Relaxed structures: P63/mcm Zr5Al3C(10-10) on P-6m2 WN(10-12)

1 cell of Zr5Al3C(10-10) on 3 of WN(10-12), with [0001] along [10-1-1]; the film is strained by +2.9% and +1.7% in the plane and −1.4% along its normal. The learned potential PET-MAD placed the film on the substrate, for up to three pairs of terminations. DFT then relaxed up to 6 Å on each side of the interface, with the rest of the substrate held and the rest of the film rigid, and the same atoms of each slab alone.

The interface (12 Al, 4 C, 30 N, 30 W and 20 Zr atoms), relaxed in r2SCAN+rVV10:
96
Lattice="0 5.7113 0 -8.5346 0 0 0 0 40.32" pbc="T T F"
N -8.533 4.774 7.224
N -5.688 4.774 7.224
N -2.844 4.774 7.224
W -7.109 3.651 7.957
W -4.264 3.651 7.957
W -1.419 3.651 7.957
N -7.111 1.555 8.386
N -4.266 1.555 8.386
N -1.421 1.555 8.386
W -8.533 0.154 9.012
W -5.688 0.154 9.012
W -2.843 0.154 9.012
N -8.53 3.664 9.586
N -5.686 3.664 9.586
N -2.841 3.664 9.586
W -7.11 2.228 10.357
W -4.265 2.228 10.357
W -1.42 2.228 10.357
N -7.112 0.119 10.692
N -4.268 0.119 10.692
N -1.423 0.119 10.692
W -5.689 4.408 11.562
W -2.844 4.408 11.562
W 0.001 4.408 11.562
N -5.69 2.233 11.978
N -2.845 2.233 11.978
N 0 2.233 11.978
W -7.112 0.795 12.8
W -4.267 0.795 12.8
W -1.422 0.795 12.8
N -7.112 4.359 13.215
N -4.267 4.359 13.215
N -1.422 4.359 13.215
W -8.521 2.942 14.04
W -5.705 2.947 14.047
W -2.836 2.946 14.023
N -8.532 0.781 14.502
N -5.703 0.779 14.474
N -2.838 0.765 14.463
W -4.275 5.058 15.247
W -7.128 5.038 15.303
W -1.407 5.037 15.293
N -4.273 2.893 15.638
N -7.114 2.937 15.719
N -1.417 2.93 15.655
W -5.7 1.519 16.545
W -2.841 1.518 16.499
W -0.003 1.533 16.573
N -8.53 5.029 16.947
N -5.702 5.078 16.896
N -2.847 5.08 16.886
W -4.257 3.674 17.648
W -1.458 3.664 17.829
W -7.086 3.655 17.904
N -4.259 1.613 18.132
N -1.448 1.589 18.093
N -7.09 1.546 18.192
W -2.836 0.16 18.933
W -5.626 0.026 18.961
W -8.531 0.077 18.969
Al -6.956 1.794 20.345
Zr -4.207 2.821 20.312
Al -1.593 4.223 20.494
Zr -4.179 0.007 21.348
Zr -7.457 4.427 21.501
Zr -0.963 1.361 21.596
C -8.468 0.036 23.172
Zr -6.641 1.465 23.223
Al -3.342 1.78 23.244
C -8.447 2.888 23.188
Al -5.071 3.959 23.207
Zr -1.763 4.296 23.264
Zr -0.86 1.47 24.799
Zr -7.533 4.307 24.772
Zr -4.2 0.036 25.498
Zr -4.202 2.889 25.655
Al -6.735 1.399 26.08
Al -1.673 4.375 26.079
Al -2.466 1.401 27.449
Al -5.936 4.377 27.452
Zr -8.468 2.893 27.874
Zr -8.471 0.035 28.03
Zr -5.123 1.472 28.701
Zr -3.281 4.306 28.702
C -4.205 0.033 30.274
Zr -2.308 1.44 30.306
Al -7.595 1.59 30.293
C -4.205 2.892 30.282
Al -0.813 4.188 30.292
Zr -6.106 4.337 30.309
Zr -5.124 1.469 31.839
Zr -3.279 4.312 31.838
Zr -8.47 0.034 32.471
Zr -8.465 2.894 32.687
Al -2.453 1.418 33.126
Al -5.949 4.373 33.126

The strained slab of P63/mcm Zr5Al3C(10-10) alone (12 Al, 4 C and 20 Zr atoms), relaxed in r2SCAN+rVV10:
36
Lattice="0 5.7113 0 -8.5346 0 0 0 0 25.92" pbc="T T F"
Al -6.708 1.373 6.566
Al -1.706 4.325 6.566
Zr -4.205 2.847 6.96
Zr -4.209 5.703 7.258
Zr -0.86 1.429 7.854
Zr -7.554 4.266 7.854
Zr -6.597 1.385 9.413
Al -3.317 1.562 9.422
C -8.475 2.847 9.406
Al -5.097 4.133 9.423
Zr -1.817 4.309 9.412
C -8.475 5.702 9.41
Zr -0.853 1.434 11.016
Zr -7.562 4.259 11.017
Zr -4.205 5.705 11.694
Zr -4.207 2.846 11.85
Al -6.74 1.356 12.275
Al -1.678 4.332 12.274
Al -2.471 1.358 13.644
Al -5.941 4.335 13.647
Zr -8.473 2.85 14.069
Zr -8.476 5.704 14.226
Zr -5.128 1.429 14.896
Zr -3.286 4.263 14.897
Zr -2.312 1.397 16.502
Al -7.599 1.547 16.488
C -4.21 2.849 16.477
Al -0.818 4.145 16.487
Zr -6.111 4.294 16.504
C -4.209 5.701 16.469
Zr -5.129 1.426 18.034
Zr -3.284 4.27 18.034
Zr -8.475 5.702 18.666
Zr -8.47 2.851 18.882
Al -2.458 1.375 19.321
Al -5.954 4.33 19.322
